Relaxed crystal structures

Si3S4 (Cmmm), relaxed in r2SCAN+rVV10:
{"group": "Cmmm", "cell": {"a": 3.921, "b": 27.321, "c": 3.191}, "sites": [["Si", "2a", 0, 0, 0], ["Si", "4i", 0, 0.2746, 0], ["S", "4j", 0, 0.0556, 0.5], ["S", "4j", 0, 0.3261, 0.5]]}

Si3S4 (I-4m2), relaxed in r2SCAN+rVV10:
{"group": "I-4m2", "cell": {"a": 10.545, "c": 5.254}, "sites": [["Si", "2a", 0, 0, 0], ["Si", "2c", 0, 0.5, 0.25], ["Si", "8i", 0.1719, 0, 0.7215], ["S", "8g", 0.3286, 0.3286, 0], ["S", "8i", 0.3322, 0, 0.9796]]}

Si3S4 (I-4), relaxed in r2SCAN+rVV10:
{"group": "I-4", "cell": {"a": 5.348, "c": 53.475}, "sites": [["Si", "2a", 0, 0, 0], ["Si", "4f", 0, 0.5, 0.0418], ["Si", "4e", 0, 0, 0.5835], ["Si", "4f", 0, 0.5, 0.6254], ["Si", "4e", 0, 0, 0.1675], ["Si", "8g", 0.1547, 0.1572, 0.2268], ["Si", "2c", 0, 0.5, 0.25], ["Si", "2d", 0, 0.5, 0.75], ["S", "8g", 0.2307, 0.25, 0.0209], ["S", "8g", 0.2499, 0.7306, 0.0627], ["S", "8g", 0.7302, 0.7502, 0.1044], ["S", "8g", 0.7555, 0.2323, 0.1457], ["S", "8g", 0.2294, 0.2511, 0.1886]]}

Si3S4 (C2), relaxed in r2SCAN+rVV10:
{"group": "C2", "cell": {"a": 5.369, "b": 94.209, "c": 5.392, "beta": 89.98}, "sites": [["Si", "2a", 0, 0, 0], ["Si", "2b", 0, 0.0235, 0.5], ["Si", "2b", 0, 0.5471, 0.5], ["Si", "2a", 0, 0.5706, 0], ["Si", "2a", 0, 0.0942, 0], ["Si", "2b", 0, 0.1177, 0.5], ["Si", "2b", 0, 0.6413, 0.5], ["Si", "2a", 0, 0.6648, 0], ["Si", "2a", 0, 0.1886, 0], ["Si", "2a", 0, 0.4764, 0], ["Si", "2b", 0, 0.4529, 0.5], ["Si", "2b", 0, 0.9293, 0.5], ["Si", "2a", 0, 0.9058, 0], ["Si", "2a", 0, 0.3822, 0], ["Si", "2b", 0, 0.3587, 0.5], ["Si", "2b", 0, 0.8351, 0.5], ["Si", "2a", 0, 0.8113, 0], ["Si", "4c", 0.1595, 0.2223, 0.1567], ["Si", "2b", 0, 0.2346, 0.5], ["Si", "2a", 0, 0.7359, 0], ["Si", "4c", 0.748, 0.25, 0.2749], ["Si", "2a", 0, 0.2637, 0], ["Si", "2b", 0, 0.7657, 0.5], ["Si", "4c", 0.3364, 0.2776, 0.1532], ["S", "4c", 0.2294, 0.0118, 0.25], ["S", "4c", 0.25, 0.0353, 0.7287], ["S", "4c", 0.7294, 0.0588, 0.75], ["S", "4c", 0.75, 0.0824, 0.2287], ["S", "4c", 0.2294, 0.1059, 0.2499], ["S", "4c", 0.2498, 0.1295, 0.7286], ["S", "4c", 0.7288, 0.153, 0.7502], ["S", "4c", 0.7561, 0.1763, 0.2308], ["S", "4c", 0.2305, 0.2006, 0.2477], ["S", "4c", 0.75, 0.9882, 0.2287], ["S", "4c", 0.7294, 0.9647, 0.75], ["S", "4c", 0.25, 0.9411, 0.7287], ["S", "4c", 0.2294, 0.9176, 0.25], ["S", "4c", 0.75, 0.894, 0.2287], ["S", "4c", 0.7293, 0.8705, 0.75], ["S", "4c", 0.2499, 0.8469, 0.7283], ["S", "4c", 0.2301, 0.8236, 0.2453], ["S", "4c", 0.745, 0.7994, 0.2229]]}

Si3S4 (C2), relaxed in r2SCAN+rVV10:
{"group": "C2", "cell": {"a": 5.325, "b": 116.479, "c": 5.371, "beta": 90.01}, "sites": [["Si", "2a", 0, 0, 0], ["Si", "2b", 0, 0.0191, 0.5], ["Si", "2b", 0, 0.5384, 0.5], ["Si", "2a", 0, 0.5575, 0], ["Si", "2a", 0, 0.0767, 0], ["Si", "2b", 0, 0.0958, 0.5], ["Si", "2b", 0, 0.615, 0.5], ["Si", "2a", 0, 0.6342, 0], ["Si", "2a", 0, 0.1534, 0], ["Si", "2b", 0, 0.1726, 0.5], ["Si", "2b", 0, 0.6919, 0.5], ["Si", "2a", 0, 0.4808, 0], ["Si", "2b", 0, 0.4616, 0.5], ["Si", "2b", 0, 0.9424, 0.5], ["Si", "2a", 0, 0.9233, 0], ["Si", "2a", 0, 0.4041, 0], ["Si", "2b", 0, 0.385, 0.5], ["Si", "2b", 0, 0.8657, 0.5], ["Si", "2a", 0, 0.8466, 0], ["Si", "2a", 0, 0.3273, 0], ["Si", "2b", 0, 0.308, 0.5], ["Si", "4c", 0.6553, 0.2192, 0.6552], ["Si", "2b", 0, 0.2303, 0.5], ["Si", "2a", 0, 0.7293, 0], ["Si", "4c", 0.1649, 0.2406, 0.8463], ["Si", "4c", 0.3334, 0.2594, 0.8474], ["Si", "2a", 0, 0.2709, 0], ["Si", "2b", 0, 0.7695, 0.5], ["Si", "4c", 0.1591, 0.2808, 0.3486], ["S", "4c", 0.2314, 0.0096, 0.25], ["S", "4c", 0.25, 0.0287, 0.7301], ["S", "4c", 0.7314, 0.0479, 0.75], ["S", "4c", 0.75, 0.0671, 0.2301], ["S", "4c", 0.2314, 0.0863, 0.25], ["S", "4c", 0.25, 0.1054, 0.7301], ["S", "4c", 0.7314, 0.1246, 0.75], ["S", "4c", 0.7499, 0.1438, 0.23], ["S", "4c", 0.2308, 0.163, 0.2503], ["S", "4c", 0.256, 0.1819, 0.7321], ["S", "4c", 0.7326, 0.2016, 0.7485], ["S", "4c", 0.75, 0.9904, 0.2301], ["S", "4c", 0.7314, 0.9712, 0.75], ["S", "4c", 0.25, 0.952, 0.7301], ["S", "4c", 0.2314, 0.9329, 0.25], ["S", "4c", 0.75, 0.9137, 0.2301], ["S", "4c", 0.7314, 0.8945, 0.75], ["S", "4c", 0.25, 0.8753, 0.7301], ["S", "4c", 0.2313, 0.8562, 0.2501], ["S", "4c", 0.75, 0.837, 0.2297], ["S", "4c", 0.7322, 0.818, 0.7452], ["S", "4c", 0.2449, 0.7983, 0.7256]]}

Si3S4 (P6222), relaxed in r2SCAN+rVV10:
{"group": "P6_222", "cell": {"a": 12.788, "c": 5.447}, "sites": [["Si", "3c", 0.5, 0, 0], ["Si", "6j", 0.2928, 0.5856, 0.5], ["S", "12k", 0.4609, 0.1067, 0.2436]]}

Si3S4 (C2), relaxed in r2SCAN+rVV10:
{"group": "C2", "cell": {"a": 5.3, "b": 117.838, "c": 5.326, "beta": 89.6}, "sites": [["Si", "2a", 0, 0.0118, 0], ["Si", "2a", 0, 0.5309, 0], ["Si", "2b", 0, 0.55, 0.5], ["Si", "2b", 0, 0.0691, 0.5], ["Si", "2a", 0, 0.0882, 0], ["Si", "2a", 0, 0.6073, 0], ["Si", "2b", 0, 0.6264, 0.5], ["Si", "2b", 0, 0.1455, 0.5], ["Si", "2a", 0, 0.1646, 0], ["Si", "2a", 0, 0.6837, 0], ["Si", "2b", 0, 0.703, 0.5], ["Si", "2a", 0, 0.9888, 0], ["Si", "2a", 0, 0.4696, 0], ["Si", "2b", 0, 0.4506, 0.5], ["Si", "2b", 0, 0.9314, 0.5], ["Si", "2a", 0, 0.9124, 0], ["Si", "2a", 0, 0.3933, 0], ["Si", "2b", 0, 0.3742, 0.5], ["Si", "2b", 0, 0.8551, 0.5], ["Si", "2a", 0, 0.836, 0], ["Si", "2a", 0, 0.3167, 0], ["Si", "4c", 0.6571, 0.2299, 0.6534], ["Si", "2b", 0, 0.2406, 0.5], ["Si", "2a", 0, 0.7403, 0], ["Si", "4c", 0.1649, 0.2514, 0.8368], ["Si", "4c", 0.3371, 0.2682, 0.6651], ["Si", "2b", 0, 0.2791, 0.5], ["Si", "2a", 0, 0.7793, 0], ["Si", "4c", 0.1533, 0.2898, 0.1572], ["S", "4c", 0.2008, 0.0003, 0.7632], ["S", "4c", 0.2483, 0.0214, 0.2341], ["S", "4c", 0.7331, 0.0405, 0.2484], ["S", "4c", 0.7489, 0.0595, 0.7321], ["S", "4c", 0.2329, 0.0786, 0.749], ["S", "4c", 0.249, 0.0977, 0.2322], ["S", "4c", 0.7329, 0.1168, 0.249], ["S", "4c", 0.749, 0.1359, 0.7322], ["S", "4c", 0.2328, 0.155, 0.7489], ["S", "4c", 0.2491, 0.1741, 0.2317], ["S", "4c", 0.7341, 0.193, 0.2543], ["S", "4c", 0.752, 0.2126, 0.7305], ["S", "4c", 0.2483, 0.9791, 0.2341], ["S", "4c", 0.7331, 0.9601, 0.2484], ["S", "4c", 0.7489, 0.941, 0.7321], ["S", "4c", 0.2329, 0.9219, 0.749], ["S", "4c", 0.249, 0.9028, 0.2322], ["S", "4c", 0.7329, 0.8837, 0.249], ["S", "4c", 0.7489, 0.8647, 0.7321], ["S", "4c", 0.2325, 0.8456, 0.7491], ["S", "4c", 0.2542, 0.8267, 0.2334], ["S", "4c", 0.731, 0.8071, 0.2514]]}

Si3S4 (I-4m2), relaxed in r2SCAN+rVV10:
{"group": "I-4m2", "cell": {"a": 3.436, "c": 247.249}, "sites": [["Si", "2a", 0, 0, 0], ["Si", "4e", 0, 0, 0.522], ["Si", "4e", 0, 0, 0.0441], ["Si", "4e", 0, 0, 0.5661], ["Si", "4e", 0, 0, 0.0881], ["Si", "4e", 0, 0, 0.6102], ["Si", "4e", 0, 0, 0.1322], ["Si", "4e", 0, 0, 0.6543], ["Si", "4e", 0, 0, 0.1763], ["Si", "4e", 0, 0, 0.6983], ["Si", "4e", 0, 0, 0.2203], ["Si", "4f", 0, 0.5, 0.2263], ["Si", "4e", 0, 0, 0.7322], ["Si", "4f", 0, 0.5, 0.7619], ["Si", "4e", 0, 0, 0.2441], ["Si", "2c", 0, 0.5, 0.25], ["S", "4f", 0, 0.5, 0.0053], ["S", "4f", 0, 0.5, 0.0274], ["S", "4f", 0, 0.5, 0.0494], ["S", "4f", 0, 0.5, 0.0714], ["S", "4f", 0, 0.5, 0.0935], ["S", "4f", 0, 0.5, 0.1155], ["S", "4f", 0, 0.5, 0.1376], ["S", "4f", 0, 0.5, 0.1596], ["S", "4f", 0, 0.5, 0.1816], ["S", "4f", 0, 0.5, 0.2037], ["S", "4f", 0, 0.5, 0.9833], ["S", "4f", 0, 0.5, 0.9613], ["S", "4f", 0, 0.5, 0.9392], ["S", "4f", 0, 0.5, 0.9172], ["S", "4f", 0, 0.5, 0.8952], ["S", "4f", 0, 0.5, 0.8731], ["S", "4f", 0, 0.5, 0.8511], ["S", "4f", 0, 0.5, 0.8291], ["S", "4f", 0, 0.5, 0.807], ["S", "4f", 0, 0.5, 0.7851]]}

Si3S4 (P212121), relaxed in r2SCAN+rVV10:
{"group": "P2_12_12_1", "cell": {"a": 7.226, "b": 9.369, "c": 20.209}, "sites": [["Si", "4a", 0.0118, 0.1519, 0.4839], ["Si", "4a", 0.0933, 0.269, 0.1888], ["Si", "4a", 0.1143, 0.0344, 0.2309], ["Si", "4a", 0.1572, 0.8522, 0.9809], ["Si", "4a", 0.1665, 0.0289, 0.3439], ["Si", "4a", 0.1717, 0.9311, 0.595], ["S", "4a", 0.0726, 0.6339, 0.1167], ["S", "4a", 0.0738, 0.4671, 0.9605], ["S", "4a", 0.0818, 0.0375, 0.0373], ["S", "4a", 0.0838, 0.8783, 0.8787], ["S", "4a", 0.1433, 0.419, 0.2684], ["S", "4a", 0.1647, 0.8024, 0.3609], ["S", "4a", 0.1599, 0.0656, 0.6806], ["S", "4a", 0.1731, 0.7121, 0.6236]]}

Si3S4 (P212121), relaxed in r2SCAN:
{"group": "P2_12_12_1", "cell": {"a": 7.367, "b": 9.482, "c": 20.438}, "sites": [["Si", "4a", 0.0163, 0.1534, 0.4863], ["Si", "4a", 0.0902, 0.2665, 0.1898], ["Si", "4a", 0.1097, 0.0351, 0.2337], ["Si", "4a", 0.1579, 0.8506, 0.9815], ["Si", "4a", 0.1621, 0.0264, 0.3458], ["Si", "4a", 0.1799, 0.9371, 0.5977], ["S", "4a", 0.0702, 0.6288, 0.1127], ["S", "4a", 0.0629, 0.4738, 0.9558], ["S", "4a", 0.0814, 0.0301, 0.0393], ["S", "4a", 0.0912, 0.884, 0.8803], ["S", "4a", 0.142, 0.4194, 0.2663], ["S", "4a", 0.1618, 0.8013, 0.3598], ["S", "4a", 0.1712, 0.0665, 0.6835], ["S", "4a", 0.1809, 0.72, 0.625]]}
